Relaxed structures: amorphous Hf0.5Si0.5O1.45N0.36 on GaN

The learned potential PET-MAD made the insulator by melting and quenching. DFT then relaxed each cell, the stacks only partly.

A periodic stack with two interfaces, and hydrogen caps where the channel is cut (Ga120H18Hf20N136O65Si20), relaxed in r2SCAN:
379
Lattice="9.5674 5.5237 0 -9.5674 5.5237 0 0 0 46.0567" pbc="T T T"
Ga 1.605 8.297 0.044
Ga -0.012 0.035 0.1
Ga -4.803 2.795 0.086
Ga 4.742 2.77 0.069
Ga -1.597 8.349 0.159
N -3.192 1.845 0.575
N 3.156 1.844 0.65
N -7.961 4.634 0.638
N -1.61 4.612 0.619
N 1.567 4.603 0.578
N 4.763 4.637 0.566
N 0.009 1.858 0.704
N -4.781 4.66 0.67
N 7.924 4.692 0.657
N -3.205 7.415 0.677
N -0.001 7.397 0.676
N 3.167 7.373 0.686
Ga 0.005 1.85 2.614
Ga 3.178 1.84 2.593
Ga -7.966 4.609 2.597
Ga -4.783 4.617 2.602
Ga -1.597 4.603 2.572
Ga 1.591 4.599 2.552
Ga 4.786 4.616 2.554
Ga 7.958 4.627 2.6
Ga -3.196 7.367 2.612
Ga 0.005 7.364 2.61
Ga 3.183 7.362 2.61
Ga 6.385 7.358 2.554
N 0 0 3.237
N -4.784 2.762 3.237
N -1.595 2.762 3.237
N 1.595 2.762 3.237
N 4.784 2.762 3.237
N -6.378 5.524 3.237
N -3.189 5.524 3.237
N 0 5.524 3.237
N 3.189 5.524 3.237
N 6.378 5.524 3.237
N -1.595 8.286 3.237
N 1.595 8.286 3.237
Ga 0 0 5.194
Ga -4.784 2.762 5.194
Ga -1.595 2.762 5.194
Ga 1.595 2.762 5.194
Ga 4.784 2.762 5.194
Ga -6.378 5.524 5.194
Ga -3.189 5.524 5.194
Ga 0 5.524 5.194
Ga 3.189 5.524 5.194
Ga 6.378 5.524 5.194
Ga -1.595 8.286 5.194
Ga 1.595 8.286 5.194
N -3.189 1.841 5.835
N 0 1.841 5.835
N 3.189 1.841 5.835
N -7.973 4.603 5.835
N -4.784 4.603 5.835
N -1.595 4.603 5.835
N 1.595 4.603 5.835
N 4.784 4.603 5.835
N 7.973 4.603 5.835
N -3.189 7.365 5.835
N 0 7.365 5.835
N 3.189 7.365 5.835
Ga -3.189 1.841 7.792
Ga 0 1.841 7.792
Ga 3.189 1.841 7.792
Ga -7.973 4.603 7.792
Ga -4.784 4.603 7.792
Ga -1.595 4.603 7.792
Ga 1.595 4.603 7.792
Ga 4.784 4.603 7.792
Ga 7.973 4.603 7.792
Ga -3.189 7.365 7.792
Ga 0 7.365 7.792
Ga 3.189 7.365 7.792
N 0 0 8.432
N -4.784 2.762 8.432
N -1.595 2.762 8.432
N 1.595 2.762 8.432
N 4.784 2.762 8.432
N -6.378 5.524 8.432
N -3.189 5.524 8.432
N 0 5.524 8.432
N 3.189 5.524 8.432
N 6.378 5.524 8.432
N -1.595 8.286 8.432
N 1.595 8.286 8.432
Ga 0 0 10.389
Ga -4.784 2.762 10.389
Ga -1.595 2.762 10.389
Ga 1.595 2.762 10.389
Ga 4.784 2.762 10.389
Ga -6.378 5.524 10.389
Ga -3.189 5.524 10.389
Ga 0 5.524 10.389
Ga 3.189 5.524 10.389
Ga 6.378 5.524 10.389
Ga -1.595 8.286 10.389
Ga 1.595 8.286 10.389
N -3.189 1.841 11.029
N 0 1.841 11.029
N 3.189 1.841 11.029
N -7.973 4.603 11.029
N -4.784 4.603 11.029
N -1.595 4.603 11.029
N 1.595 4.603 11.029
N 4.784 4.603 11.029
N 7.973 4.603 11.029
N -3.189 7.365 11.029
N 0 7.365 11.029
N 3.189 7.365 11.029
H -3.189 1.841 12.049
H 0 1.841 12.049
H 3.189 1.841 12.049
H -7.973 4.603 12.049
H -1.595 4.603 12.049
H 4.784 4.603 12.049
H -3.189 7.365 12.049
H 0 7.365 12.049
H 3.189 7.365 12.049
H -3.189 1.841 16.009
H 0 1.841 16.009
H 3.189 1.841 16.009
H -7.973 4.603 16.009
H -1.595 4.603 16.009
H 4.784 4.603 16.009
H -3.189 7.365 16.009
H 0 7.365 16.009
H 3.189 7.365 16.009
N -3.189 1.841 17.029
N 0 1.841 17.029
N 3.189 1.841 17.029
N -7.973 4.603 17.029
N -4.784 4.603 17.029
N -1.595 4.603 17.029
N 1.595 4.603 17.029
N 4.784 4.603 17.029
N 7.973 4.603 17.029
N -3.189 7.365 17.029
N 0 7.365 17.029
N 3.189 7.365 17.029
Ga 0 0 17.669
Ga -4.784 2.762 17.669
Ga -1.595 2.762 17.669
Ga 1.595 2.762 17.669
Ga 4.784 2.762 17.669
Ga -6.378 5.524 17.669
Ga -3.189 5.524 17.669
Ga 0 5.524 17.669
Ga 3.189 5.524 17.669
Ga 6.378 5.524 17.669
Ga -1.595 8.286 17.669
Ga 1.595 8.286 17.669
N 0 0 19.626
N -4.784 2.762 19.626
N -1.595 2.762 19.626
N 1.595 2.762 19.626
N 4.784 2.762 19.626
N -6.378 5.524 19.626
N -3.189 5.524 19.626
N 0 5.524 19.626
N 3.189 5.524 19.626
N 6.378 5.524 19.626
N -1.595 8.286 19.626
N 1.595 8.286 19.626
Ga -3.189 1.841 20.266
Ga 0 1.841 20.266
Ga 3.189 1.841 20.266
Ga -7.973 4.603 20.266
Ga -4.784 4.603 20.266
Ga -1.595 4.603 20.266
Ga 1.595 4.603 20.266
Ga 4.784 4.603 20.266
Ga 7.973 4.603 20.266
Ga -3.189 7.365 20.266
Ga 0 7.365 20.266
Ga 3.189 7.365 20.266
N -3.189 1.841 22.223
N 0 1.841 22.223
N 3.189 1.841 22.223
N -7.973 4.603 22.223
N -4.784 4.603 22.223
N -1.595 4.603 22.223
N 1.595 4.603 22.223
N 4.784 4.603 22.223
N 7.973 4.603 22.223
N -3.189 7.365 22.223
N 0 7.365 22.223
N 3.189 7.365 22.223
Ga 0 0 22.863
Ga -4.784 2.762 22.863
Ga -1.595 2.762 22.863
Ga 1.595 2.762 22.863
Ga 4.784 2.762 22.863
Ga -6.378 5.524 22.863
Ga -3.189 5.524 22.863
Ga 0 5.524 22.863
Ga 3.189 5.524 22.863
Ga 6.378 5.524 22.863
Ga -1.595 8.286 22.863
Ga 1.595 8.286 22.863
N 0 0 24.82
N -4.784 2.762 24.82
N -1.595 2.762 24.82
N 1.595 2.762 24.82
N 4.784 2.762 24.82
N -6.378 5.524 24.82
N -3.189 5.524 24.82
N 0 5.524 24.82
N 3.189 5.524 24.82
N 6.378 5.524 24.82
N -1.595 8.286 24.82
N 1.595 8.286 24.82
Ga 4.783 4.58 25.449
Ga -3.184 7.375 25.441
Ga -0.007 7.363 25.441
Ga 3.182 7.367 25.442
Ga 1.595 10.122 25.445
Ga -3.169 1.85 25.492
Ga 0.004 1.852 25.459
Ga -4.794 4.575 25.493
Ga -1.58 4.597 25.467
Ga 1.614 4.61 25.507
Ga 7.949 4.602 25.496
Ga -6.375 7.365 25.467
N 4.805 4.45 27.347
N -0.036 7.361 27.334
N 0.035 1.838 27.409
N -3.083 1.867 27.436
N -1.568 4.597 27.441
N -6.361 7.295 27.378
N -3.131 7.323 27.379
N 3.141 7.385 27.353
N 1.563 10.118 27.402
N 1.671 4.619 27.48
N -4.783 4.489 27.567
N 7.908 4.618 27.565
Ga -3.187 5.497 27.869
Ga 9.551 5.532 27.899
Ga 1.545 8.257 27.993
Ga 1.66 2.746 28.095
Ga -6.4 5.491 28.055
Ga 0.045 5.534 28.069
Ga 3.342 5.557 28.056
Ga 6.213 5.561 28.133
Ga -4.755 8.157 28.091
Ga -1.575 8.25 28.097
Ga -1.506 2.782 28.164
Ga 4.787 8.022 28.161
N 4.752 6.3 29.297
O 0.011 5.845 29.834
O 1.232 8.237 29.773
N 1.675 2.601 29.937
O -1.064 3.025 29.921
O -6.724 5.493 29.866
N -4.58 7.643 29.879
O -1.413 8.111 29.981
Si 0.039 7.335 30.447
Si 0.17 2.338 30.748
O -0.322 0.774 30.945
Hf 3.328 2.205 31.031
O 6.741 4.795 31.012
O -5.075 3.833 31.11
Si -6.424 4.736 31.234
Hf 4.841 5.716 31.277
Hf -3.18 8.258 31.367
O -2.569 6.389 31.672
O 3.075 6.445 31.672
O 4.323 3.769 31.774
O 0.278 7.287 32.028
O 5.828 7.286 32.037
O 1.99 9.494 32.099
O 0.635 2.862 32.272
O -6.206 6.011 32.289
Si -4.441 3.142 32.477
Hf 8.087 5.451 32.468
Hf 2.053 7.443 32.91
O -1.649 8.928 32.944
O -1.468 1.727 33.522
N -3.541 4.168 33.533
Hf -2.616 5.968 33.526
O -9.165 5.632 33.643
N -3.844 7.76 33.742
N 3.86 8.476 33.677
Hf -7.323 4.909 33.967
Hf 0.474 2.086 34.071
N 6.545 5.147 34.093
O 1.843 6.028 34.271
Si -2.679 9.001 34.293
O 2.421 1.444 34.617
O -0.924 5.865 34.591
Si -4.655 3.73 34.815
O 1.365 8.83 34.922
Si 0.582 5.684 35.129
Hf 6.966 6.794 35.173
Hf -5.126 7.036 35.246
O -5.654 4.981 35.284
O 0.668 4.081 35.471
O -3.39 5.948 35.708
N -2.075 8.426 35.809
O -0.659 2.043 35.881
O -3.854 2.789 35.906
O 0.459 6.734 36.434
Si 1.153 8.311 36.468
Si -0.136 3.317 36.744
Hf -1.881 6.578 36.749
O 7.199 5.759 36.778
O 4.459 2.575 36.857
O 2.62 8.172 37.123
O -1.369 4.246 37.243
O 0.122 9.193 37.324
Hf -1.849 9.601 37.538
O 1.12 2.901 37.649
O -4.927 4.262 38.054
Hf -3.239 3.146 38.333
N -2.769 7.594 38.339
Si -4.397 8.211 38.333
Si 3.517 8.667 38.414
O 5.59 4.3 38.566
N 4.599 7.436 38.945
O -1.89 1.694 38.996
Hf 1.987 2.966 39.382
O 2.929 4.698 39.439
O 2.34 9.279 39.391
O -0.621 6.23 39.5
N -5.513 7.619 39.459
O -1.302 9.674 39.743
O 1.17 0.724 39.84
N -2.544 4.316 39.816
Hf 4.619 5.629 39.766
O 0.278 3.643 40.067
Si -0.895 4.723 40.171
Hf -1.738 7.694 40.273
Si -7.548 4.969 40.402
Hf 8.449 6.167 40.371
Si -5.202 6.815 40.888
O -6.023 5.352 40.97
O 6.479 5.963 41.19
N -3.525 6.582 41.315
Si -2.968 4.884 41.395
N -1.285 4.973 41.845
O 1.311 9.929 41.768
O 4.172 5.365 41.948
O 3.425 2.054 42.024
O -0.363 1.369 42.063
O 6.176 3.649 42.115
O -4.058 3.989 42.125
O 1.355 5.718 42.144
O 3.09 7.644 42.139
N -0.838 7.583 42.202
Si 5.792 5.178 42.484
Si -0.189 5.992 42.678
Si 2.838 6.153 42.695
Hf -5.857 3.835 42.888
Hf 0.068 9.235 43.23
Hf -2.911 7.557 43.274
Si 0.012 1.67 43.608
Si -6.416 7.325 43.615
O 6.107 5.583 43.995
N 1.586 2.3 44.09
O -6.283 5.702 44.061
O -0.061 0.078 44.245
O 3.007 5.774 44.222
O -1.142 2.555 44.289
O -3.166 5.939 44.275
O -0.191 5.874 44.264
O -5.051 8.054 44.256
O 1.488 8.572 44.265
O -5.127 3.058 44.414
O -1.646 8.695 44.392
Ga 6.335 5.556 45.869
Ga -1.571 2.768 46.041
Ga 1.557 2.753 45.986
Ga -6.362 5.533 46.043
Ga -3.19 5.557 46.044
Ga -0.032 5.558 46.027
Ga 3.149 5.568 46.01

A periodic stack with two interfaces, and hydrogen caps where the channel is cut (Ga120H18Hf20N136O65Si20), relaxed in r2SCAN:
379
Lattice="9.5674 5.5237 0 -9.5674 5.5237 0 0 0 45.3238" pbc="T T T"
Ga -1.543 8.337 0.023
Ga 1.614 2.766 0.086
Ga -6.4 5.508 0.069
Ga 3.196 5.514 0.092
Ga 6.431 5.529 0.052
Ga 4.772 8.259 0.069
N 0.01 1.848 0.614
N -3.15 1.861 0.623
N -4.761 4.594 0.616
N -1.587 4.638 0.637
N 1.558 4.638 0.629
N 4.822 4.612 0.647
N -3.154 7.385 0.587
N 0.015 7.376 0.623
N 1.556 10.092 0.642
N 8.024 4.64 0.654
N 3.191 7.349 0.686
N -6.364 7.354 0.697
Ga -3.177 1.846 2.584
Ga -0.004 1.834 2.571
Ga -4.776 4.605 2.585
Ga -1.59 4.608 2.575
Ga 1.578 4.612 2.587
Ga 4.793 4.602 2.601
Ga -6.376 7.363 2.618
Ga -3.183 7.367 2.568
Ga 0.005 7.363 2.573
Ga 3.184 7.367 2.62
Ga -1.579 10.134 2.591
Ga 1.576 10.12 2.58
N 0 0 3.237
N -4.784 2.762 3.237
N -1.595 2.762 3.237
N 1.595 2.762 3.237
N 4.784 2.762 3.237
N -6.378 5.524 3.237
N -3.189 5.524 3.237
N 0 5.524 3.237
N 3.189 5.524 3.237
N 6.378 5.524 3.237
N -1.595 8.286 3.237
N 1.595 8.286 3.237
Ga 0 0 5.194
Ga -4.784 2.762 5.194
Ga -1.595 2.762 5.194
Ga 1.595 2.762 5.194
Ga 4.784 2.762 5.194
Ga -6.378 5.524 5.194
Ga -3.189 5.524 5.194
Ga 0 5.524 5.194
Ga 3.189 5.524 5.194
Ga 6.378 5.524 5.194
Ga -1.595 8.286 5.194
Ga 1.595 8.286 5.194
N -3.189 1.841 5.835
N 0 1.841 5.835
N 3.189 1.841 5.835
N -7.973 4.603 5.835
N -4.784 4.603 5.835
N -1.595 4.603 5.835
N 1.595 4.603 5.835
N 4.784 4.603 5.835
N 7.973 4.603 5.835
N -3.189 7.365 5.835
N 0 7.365 5.835
N 3.189 7.365 5.835
Ga -3.189 1.841 7.792
Ga 0 1.841 7.792
Ga 3.189 1.841 7.792
Ga -7.973 4.603 7.792
Ga -4.784 4.603 7.792
Ga -1.595 4.603 7.792
Ga 1.595 4.603 7.792
Ga 4.784 4.603 7.792
Ga 7.973 4.603 7.792
Ga -3.189 7.365 7.792
Ga 0 7.365 7.792
Ga 3.189 7.365 7.792
N 0 0 8.432
N -4.784 2.762 8.432
N -1.595 2.762 8.432
N 1.595 2.762 8.432
N 4.784 2.762 8.432
N -6.378 5.524 8.432
N -3.189 5.524 8.432
N 0 5.524 8.432
N 3.189 5.524 8.432
N 6.378 5.524 8.432
N -1.595 8.286 8.432
N 1.595 8.286 8.432
Ga 0 0 10.389
Ga -4.784 2.762 10.389
Ga -1.595 2.762 10.389
Ga 1.595 2.762 10.389
Ga 4.784 2.762 10.389
Ga -6.378 5.524 10.389
Ga -3.189 5.524 10.389
Ga 0 5.524 10.389
Ga 3.189 5.524 10.389
Ga 6.378 5.524 10.389
Ga -1.595 8.286 10.389
Ga 1.595 8.286 10.389
N -3.189 1.841 11.029
N 0 1.841 11.029
N 3.189 1.841 11.029
N -7.973 4.603 11.029
N -4.784 4.603 11.029
N -1.595 4.603 11.029
N 1.595 4.603 11.029
N 4.784 4.603 11.029
N 7.973 4.603 11.029
N -3.189 7.365 11.029
N 0 7.365 11.029
N 3.189 7.365 11.029
H -3.189 1.841 12.049
H 0 1.841 12.049
H 3.189 1.841 12.049
H -7.973 4.603 12.049
H -1.595 4.603 12.049
H 4.784 4.603 12.049
H -3.189 7.365 12.049
H 0 7.365 12.049
H 3.189 7.365 12.049
H -3.189 1.841 16.009
H 0 1.841 16.009
H 3.189 1.841 16.009
H -7.973 4.603 16.009
H -1.595 4.603 16.009
H 4.784 4.603 16.009
H -3.189 7.365 16.009
H 0 7.365 16.009
H 3.189 7.365 16.009
N -3.189 1.841 17.029
N 0 1.841 17.029
N 3.189 1.841 17.029
N -7.973 4.603 17.029
N -4.784 4.603 17.029
N -1.595 4.603 17.029
N 1.595 4.603 17.029
N 4.784 4.603 17.029
N 7.973 4.603 17.029
N -3.189 7.365 17.029
N 0 7.365 17.029
N 3.189 7.365 17.029
Ga 0 0 17.669
Ga -4.784 2.762 17.669
Ga -1.595 2.762 17.669
Ga 1.595 2.762 17.669
Ga 4.784 2.762 17.669
Ga -6.378 5.524 17.669
Ga -3.189 5.524 17.669
Ga 0 5.524 17.669
Ga 3.189 5.524 17.669
Ga 6.378 5.524 17.669
Ga -1.595 8.286 17.669
Ga 1.595 8.286 17.669
N 0 0 19.626
N -4.784 2.762 19.626
N -1.595 2.762 19.626
N 1.595 2.762 19.626
N 4.784 2.762 19.626
N -6.378 5.524 19.626
N -3.189 5.524 19.626
N 0 5.524 19.626
N 3.189 5.524 19.626
N 6.378 5.524 19.626
N -1.595 8.286 19.626
N 1.595 8.286 19.626
Ga -3.189 1.841 20.266
Ga 0 1.841 20.266
Ga 3.189 1.841 20.266
Ga -7.973 4.603 20.266
Ga -4.784 4.603 20.266
Ga -1.595 4.603 20.266
Ga 1.595 4.603 20.266
Ga 4.784 4.603 20.266
Ga 7.973 4.603 20.266
Ga -3.189 7.365 20.266
Ga 0 7.365 20.266
Ga 3.189 7.365 20.266
N -3.189 1.841 22.223
N 0 1.841 22.223
N 3.189 1.841 22.223
N -7.973 4.603 22.223
N -4.784 4.603 22.223
N -1.595 4.603 22.223
N 1.595 4.603 22.223
N 4.784 4.603 22.223
N 7.973 4.603 22.223
N -3.189 7.365 22.223
N 0 7.365 22.223
N 3.189 7.365 22.223
Ga 0 0 22.863
Ga -4.784 2.762 22.863
Ga -1.595 2.762 22.863
Ga 1.595 2.762 22.863
Ga 4.784 2.762 22.863
Ga -6.378 5.524 22.863
Ga -3.189 5.524 22.863
Ga 0 5.524 22.863
Ga 3.189 5.524 22.863
Ga 6.378 5.524 22.863
Ga -1.595 8.286 22.863
Ga 1.595 8.286 22.863
N 0 0 24.82
N -4.784 2.762 24.82
N -1.595 2.762 24.82
N 1.595 2.762 24.82
N 4.784 2.762 24.82
N -6.378 5.524 24.82
N -3.189 5.524 24.82
N 0 5.524 24.82
N 3.189 5.524 24.82
N 6.378 5.524 24.82
N -1.595 8.286 24.82
N 1.595 8.286 24.82
Ga 0.006 1.841 25.399
Ga 1.599 4.623 25.45
Ga -4.79 4.601 25.467
Ga -1.592 4.622 25.468
Ga 4.766 4.593 25.508
Ga 7.96 4.606 25.467
Ga -6.373 7.367 25.476
Ga -3.196 7.363 25.477
Ga 0.008 7.366 25.455
Ga 3.182 7.353 25.516
Ga 6.367 7.351 25.474
Ga 1.602 10.118 25.464
N -0.02 1.846 27.322
N 1.579 4.652 27.335
N 3.175 1.835 27.433
N -4.811 4.584 27.41
N 7.929 4.612 27.422
N -3.196 7.334 27.427
N 0.012 7.38 27.378
N 1.599 10.11 27.401
N -1.615 4.611 27.468
N 4.741 4.555 27.457
N 3.187 7.344 27.509
N 6.368 7.333 27.514
Ga -1.571 2.758 27.853
Ga 1.565 2.8 27.947
Ga -0.019 0.014 27.962
Ga -1.576 8.269 27.975
Ga 6.32 5.446 28.146
Ga -6.393 5.529 28.059
Ga -3.236 5.513 28.097
Ga 0.014 5.556 28.11
Ga -4.805 8.235 28.148
Ga 1.576 8.278 28.092
Ga 4.758 8.298 28.085
Ga 3.138 5.457 28.217
O 1.228 3.153 29.65
O 0.174 0.258 29.723
O -1.466 8.274 29.812
O -3.591 5.247 29.898
O -6.409 5.5 29.924
O -4.66 2.731 30.02
O 5.991 5.151 29.992
N 0.205 5.735 29.955
O -4.551 7.886 29.964
O 1.444 8.514 29.99
N 2.977 5.347 30.128
Si 1.407 4.579 30.407
Si -3.677 3.908 30.823
Hf -8.17 4.834 30.811
Hf -3.009 8.813 30.929
O -2.171 3.303 30.978
Hf 4.584 6.387 31.108
Hf 0.108 7.326 31.193
Hf -5.345 6.346 31.538
O 2.912 2.23 31.821
O 1.014 4.066 31.915
O -1.064 1.089 32.007
O -0.079 9.621 32.011
O -4.377 4.49 32.166
O 5.982 7.182 32.206
O -1.621 7.443 32.215
Si -2.114 2.298 32.323
O 6.912 4.538 32.444
O -7.046 5.213 32.509
O -3.969 7.664 32.456
Si 8.385 5.126 32.679
O 1.134 6.521 32.674
Si 1.915 3.055 32.783
O 3.64 6.51 32.866
O 0.982 1.964 33.538
Si 2.351 5.768 33.489
Si -2.61 7.222 33.485
N 2.873 4.118 33.734
N -2.056 3.102 33.785
O -2.611 5.738 34.007
Si -6.671 5.329 34.117
O 8.841 5.383 34.207
N -5.42 6.412 34.194
Hf 4.553 2.845 34.355
O -6.05 3.845 34.519
Si 0.368 0.97 34.677
Hf -3.775 4.259 34.654
N -2.92 8.342 34.675
O 0.156 4.458 34.993
Si -1.054 3.352 35.113
O -7.925 5.591 35.128
O 1.976 6.357 35.126
O -0.371 1.971 35.688
N 5.207 7.864 35.815
Hf 3.268 7.961 35.9
O -2.22 4.036 36.054
Si 1.038 5.253 36.087
O 4.734 3.549 36.243
O 6.724 5.55 36.242
Hf -2.498 9.127 36.477
O 2.222 4.297 36.627
O -0.537 8.574 36.647
Si 5.701 6.619 36.818
O -4.295 4.944 36.87
Si 3.702 4.316 37.263
O 4.209 5.921 37.252
N 0.086 5.888 37.353
O 2.984 9.198 37.379
Si -0.657 7.369 37.734
O -2.377 7.427 37.84
O -0.808 3.309 37.863
Si -5.569 4.853 37.883
Hf -2.716 3.828 38.053
O 6.307 7.262 38.276
O -6.243 6.188 38.434
O 3.893 3.544 38.623
O 6.888 4.392 38.704
Si -0.191 4.58 38.674
O -4.693 4.136 39.179
N 1.325 4.288 39.239
O -0.394 7.763 39.305
N -1.665 4.879 39.634
Hf -2.317 8.245 39.78
Hf 3.321 2.125 39.881
Hf 6.63 5.968 39.947
O -4.203 7.895 40.435
Si -4.963 4.292 40.802
Si 1.573 4.617 40.797
O 1.559 1.263 40.993
N -1.682 1.545 41.047
N -5.513 5.828 41.21
O 5.085 6.487 41.165
N 2.957 3.794 41.319
O 7.491 4.377 41.261
O 1.609 6.253 41.302
O 3.377 8.833 41.293
O -3.561 3.803 41.5
O -1.923 6.974 41.531
O 0.635 9.227 41.478
O 0.211 4.065 41.629
Hf -1.677 4.849 41.844
Hf -7.531 5.046 41.964
Hf 0.019 2.04 42.123
Hf 3.337 6.956 42.244
Hf 0.101 7.514 42.182
Hf -4.113 6.955 42.25
Hf -3.079 2.012 42.551
Si 8.126 4.736 42.758
Si 3.15 3.62 42.953
N -0.036 0.161 43.209
N 4.544 2.767 43.445
N -1.535 3.007 43.361
O -3.191 5.603 43.412
O -0.415 5.895 43.415
O 3.223 5.218 43.544
O 6.841 5.582 43.494
O 1.77 7.778 43.475
O -1.243 8.76 43.493
O 1.776 2.869 43.563
O -6.66 5.243 43.647
O 4.687 7.712 43.592
Ga 0.046 0.032 45.18
Ga -0.041 5.563 45.207
Ga -1.548 2.83 45.256
Ga -3.165 5.524 45.27
Ga -4.781 8.277 45.318
Ga 1.626 8.259 45.297
